Relaxed structures from a DFT study of the step MoO2Cl2 → MoO2Cl* + Cl* on bare monoclinic HfO2(-111)

They can include metastable forms, forms that only their symmetry keeps from distorting, and reference structures, such as a clean host or a free molecule. Many lattices were held, and may come from another functional. Learned potentials proposed many of the starting structures, and made any amorphous part.

A slab (2 Cl, 36 Hf, 1 Mo and 74 O atoms), relaxed in r2SCAN+rVV10 with the first 36 atoms held:
113
Lattice="11.8704 0 0 -4.9449 11.0328 0 0 0 22" pbc="T T F"
O 7.925 3.174 4.75
O 2.319 6.852 4.75
O -3.286 10.529 4.75
O 10.59 0.415 5.198
O 4.985 4.093 5.198
O -0.62 7.771 5.198
O 4.385 0.5 5.303
O -1.22 4.177 5.303
O 5.045 7.855 5.303
O 8.164 0.628 5.699
Hf 9.442 2.306 5.654
O 2.559 4.306 5.699
Hf 3.837 5.984 5.654
O -3.046 7.983 5.699
Hf -1.768 9.662 5.654
O 1.771 1.988 5.886
Hf 3.791 2.556 5.91
O 8.036 5.665 5.886
Hf -1.815 6.234 5.91
O 2.431 9.343 5.886
Hf 4.451 9.911 5.91
Hf 6.25 0.095 6.195
Hf 0.579 0.316 6.175
Hf 0.645 3.773 6.195
Hf 6.844 3.994 6.175
Hf 6.91 7.45 6.195
Hf 1.239 7.671 6.175
O 5.826 2.099 6.693
O 0.221 5.776 6.693
O 6.486 9.454 6.693
O -0.571 2.208 6.904
O 5.695 5.886 6.904
O 0.089 9.564 6.904
O 8.513 3.061 7.242
O 2.908 6.738 7.242
O -2.697 10.416 7.242
O 3.733 2.91 7.884
O -1.858 6.58 7.867
O 4.395 10.255 7.883
O 6.642 0.19 8.25
O 7.292 7.536 8.244
O 1.038 3.856 8.252
O 0.232 0.27 8.477
O 6.493 3.949 8.484
O 0.883 7.617 8.483
Hf 5.482 2.036 8.797
Hf -0.101 5.69 8.788
Hf 6.14 9.387 8.773
O 4.213 0.431 8.919
O -1.392 4.098 8.928
Hf -0.279 2.25 9.022
Hf 5.956 5.938 9.033
O 4.873 7.785 8.954
Hf 0.391 9.609 9.023
Hf 8.539 3.488 9.218
Hf 2.91 7.21 9.247
Hf -2.667 10.905 9.248
O 9.648 1.668 9.319
O 4.042 5.361 9.327
O -1.551 9.032 9.336
Hf -2.818 7.466 9.439
Hf 8.355 0.088 9.513
Hf 2.769 3.767 9.527
O 1.757 1.843 9.808
O 8.043 5.504 9.751
O 2.431 9.201 9.783
O 7.227 1.937 10.049
O 1.63 5.601 10.039
O -3.989 9.277 10.014
O 4.49 2.872 10.389
O -1.152 6.502 10.357
O 5.185 10.245 10.384
O -0.255 2.751 11.03
O 0.437 10.159 11.004
O 6.07 6.438 11.082
O -2.376 10.908 11.347
O 8.818 3.593 11.359
O 3.271 7.285 11.358
O -3.172 7.349 11.538
O 8.027 0.029 11.598
O 2.387 3.68 11.634
Hf 7.825 5.433 11.837
O 0.819 7.518 12.016
Hf 1.413 1.77 12.082
Hf 2.062 9.158 12.092
Hf -3.598 9.336 12.071
Hf 7.656 2.01 12.189
Hf 2.021 5.725 12.179
O 6.47 3.893 12.324
Hf -1.117 6.933 12.312
Hf 5.165 10.592 12.342
O 0.247 0.071 12.381
Hf 4.411 3.193 12.394
O 5.718 1.486 12.561
Hf -1.154 3.48 12.639
O 0.095 5.202 12.644
O 4.064 5.23 12.643
Hf 4.923 7.176 12.593
Hf -0.527 10.851 12.594
O 6.412 8.709 12.678
O 9.614 1.552 12.856
O -1.731 8.937 12.934
O -2.36 5.383 13.026
O 3.977 9.085 12.984
O 3.24 1.619 13.06
O 0.345 2.599 13.524
O 0.958 9.929 13.512
O 6.636 5.959 13.711
O 7.822 3.059 14.212
Cl 2.633 6.865 14.399
Mo 6.605 4.297 14.513
O 5.056 3.552 14.555
Cl 7.024 4.907 16.639

A slab (2 Cl, 36 Hf, 1 Mo and 74 O atoms), relaxed in rev-vdW-DF2 with the first 36 atoms held:
113
Lattice="11.8704 0 0 -4.9449 11.0328 0 0 0 22" pbc="T T F"
O 7.925 3.174 4.75
O 2.319 6.852 4.75
O -3.286 10.529 4.75
O 10.59 0.415 5.198
O 4.985 4.093 5.198
O -0.62 7.771 5.198
O 4.385 0.5 5.303
O -1.22 4.177 5.303
O 5.045 7.855 5.303
O 8.164 0.628 5.699
Hf 9.442 2.306 5.654
O 2.559 4.306 5.699
Hf 3.837 5.984 5.654
O -3.046 7.983 5.699
Hf -1.768 9.662 5.654
O 1.771 1.988 5.886
Hf 3.791 2.556 5.91
O 8.036 5.665 5.886
Hf -1.815 6.234 5.91
O 2.431 9.343 5.886
Hf 4.451 9.911 5.91
Hf 6.25 0.095 6.195
Hf 0.579 0.316 6.175
Hf 0.645 3.773 6.195
Hf 6.844 3.994 6.175
Hf 6.91 7.45 6.195
Hf 1.239 7.671 6.175
O 5.826 2.099 6.693
O 0.221 5.776 6.693
O 6.486 9.454 6.693
O -0.571 2.208 6.904
O 5.695 5.886 6.904
O 0.089 9.564 6.904
O 8.513 3.061 7.242
O 2.908 6.738 7.242
O -2.697 10.416 7.242
O 3.729 2.91 7.898
O -1.862 6.579 7.881
O 4.391 10.256 7.896
O 6.645 0.194 8.261
O 1.041 3.858 8.263
O 7.295 7.538 8.255
O 0.231 0.267 8.493
O 6.492 3.946 8.5
O 0.881 7.615 8.499
Hf 5.48 2.034 8.811
Hf -0.103 5.689 8.802
Hf 6.138 9.386 8.787
O 4.208 0.428 8.935
O -1.396 4.095 8.945
Hf -0.276 2.252 9.042
O 4.868 7.782 8.97
Hf 0.394 9.612 9.043
Hf 5.959 5.94 9.053
Hf 8.532 3.481 9.236
O 9.649 1.663 9.338
O 4.042 5.356 9.348
Hf 2.904 7.202 9.267
Hf -2.674 10.897 9.268
O -1.551 9.028 9.357
Hf 8.354 0.084 9.542
Hf -2.82 7.459 9.469
Hf 2.768 3.761 9.557
O 1.754 1.839 9.836
O 8.039 5.5 9.781
O 2.428 9.197 9.809
O -3.996 9.269 10.049
O 7.221 1.929 10.084
O 1.624 5.593 10.073
O 4.494 2.862 10.424
O -1.152 6.49 10.392
O 5.187 10.236 10.419
O 0.431 10.155 11.042
O -0.261 2.749 11.069
O 6.061 6.435 11.117
O 8.819 3.587 11.39
O 3.274 7.285 11.393
O -2.374 10.905 11.379
O 8.027 0.021 11.638
O -3.174 7.342 11.58
O 2.385 3.673 11.674
Hf 7.818 5.423 11.881
Hf 1.412 1.764 12.127
O 0.814 7.511 12.055
Hf 2.059 9.152 12.136
Hf -3.599 9.332 12.117
Hf 7.656 2.005 12.238
Hf 2.02 5.721 12.227
O 0.245 0.066 12.433
Hf 4.41 3.183 12.441
O 6.467 3.886 12.379
Hf -1.125 6.924 12.36
Hf 5.161 10.581 12.388
O 5.718 1.476 12.617
Hf -0.532 10.839 12.649
Hf -1.157 3.471 12.694
O 0.092 5.196 12.707
O 4.063 5.222 12.697
Hf 4.919 7.168 12.651
O 6.411 8.704 12.737
O 9.612 1.543 12.917
O -1.736 8.931 12.998
O 3.234 1.609 13.124
O -2.37 5.373 13.089
O 3.97 9.078 13.053
O 0.348 2.589 13.584
O 0.959 9.914 13.572
O 6.63 5.962 13.773
O 7.821 3.044 14.278
Cl 2.626 6.849 14.455
O 5.046 3.554 14.629
Mo 6.607 4.296 14.59
Cl 7.026 4.91 16.721

A slab (2 Cl, 36 Hf, 1 Mo and 74 O atoms), relaxed in PBEsol with the first 36 atoms held:
113
Lattice="11.8704 0 0 -4.9449 11.0328 0 0 0 22" pbc="T T F"
O 7.925 3.174 4.75
O 2.319 6.852 4.75
O -3.286 10.529 4.75
O 10.59 0.415 5.198
O 4.985 4.093 5.198
O -0.62 7.771 5.198
O 4.385 0.5 5.303
O -1.22 4.177 5.303
O 5.045 7.855 5.303
O 8.164 0.628 5.699
Hf 9.442 2.306 5.654
O 2.559 4.306 5.699
Hf 3.837 5.984 5.654
O -3.046 7.983 5.699
Hf -1.768 9.662 5.654
O 1.771 1.988 5.886
Hf 3.791 2.556 5.91
O 8.036 5.665 5.886
Hf -1.815 6.234 5.91
O 2.431 9.343 5.886
Hf 4.451 9.911 5.91
Hf 6.25 0.095 6.195
Hf 0.579 0.316 6.175
Hf 0.645 3.773 6.195
Hf 6.844 3.994 6.175
Hf 6.91 7.45 6.195
Hf 1.239 7.671 6.175
O 5.826 2.099 6.693
O 0.221 5.776 6.693
O 6.486 9.454 6.693
O -0.571 2.208 6.904
O 5.695 5.886 6.904
O 0.089 9.564 6.904
O 8.513 3.061 7.242
O 2.908 6.738 7.242
O -2.697 10.416 7.242
O 3.731 2.904 7.885
O -1.86 6.575 7.868
O 4.392 10.25 7.883
O 6.639 0.191 8.249
O 7.29 7.537 8.244
O 1.035 3.856 8.251
O 0.234 0.267 8.475
O 6.494 3.947 8.482
O 0.884 7.615 8.48
Hf 5.48 2.031 8.792
Hf -0.104 5.685 8.782
Hf 6.137 9.382 8.768
O 4.211 0.427 8.924
O -1.395 4.095 8.933
Hf -0.277 2.25 9.019
Hf 5.957 5.939 9.036
O 4.87 7.781 8.958
Hf 0.394 9.609 9.021
Hf 8.533 3.483 9.219
Hf 2.904 7.205 9.246
Hf -2.672 10.9 9.249
O 9.648 1.667 9.316
O 4.04 5.36 9.323
O -1.552 9.031 9.334
Hf -2.818 7.466 9.444
Hf 8.354 0.089 9.519
Hf 2.77 3.767 9.532
O 1.753 1.84 9.81
O 8.038 5.501 9.756
O 2.427 9.199 9.786
O 1.629 5.596 10.039
O -3.989 9.271 10.016
O 7.227 1.93 10.051
O 4.492 2.874 10.386
O -1.151 6.504 10.354
O 5.184 10.249 10.379
O -0.255 2.751 11.029
O 0.435 10.151 11.006
O 6.06 6.426 11.089
O -2.382 10.905 11.35
O 8.811 3.588 11.362
O 3.269 7.28 11.356
O -3.177 7.342 11.541
O 8.026 0.023 11.602
O 2.387 3.676 11.634
Hf 7.821 5.424 11.843
O 0.817 7.508 12.022
Hf 1.41 1.762 12.079
Hf 2.058 9.149 12.094
Hf -3.6 9.332 12.071
Hf 7.658 2.006 12.195
Hf 2.021 5.723 12.18
O 6.467 3.884 12.336
Hf -1.123 6.926 12.309
Hf 5.164 10.584 12.336
O 0.246 0.064 12.39
Hf 4.406 3.185 12.395
O 5.715 1.479 12.562
Hf -1.152 3.473 12.638
Hf 4.913 7.17 12.602
Hf -0.527 10.844 12.593
O 0.096 5.199 12.659
O 4.056 5.223 12.655
O 6.406 8.707 12.68
O 9.615 1.547 12.856
O -1.733 8.929 12.932
O -2.357 5.376 13.023
O 3.976 9.081 12.981
O 3.237 1.613 13.058
O 0.343 2.587 13.523
O 0.951 9.918 13.515
O 6.632 5.946 13.717
O 7.814 3.033 14.212
Cl 2.653 6.893 14.373
Mo 6.6 4.279 14.51
O 5.044 3.539 14.555
Cl 7.013 4.868 16.638
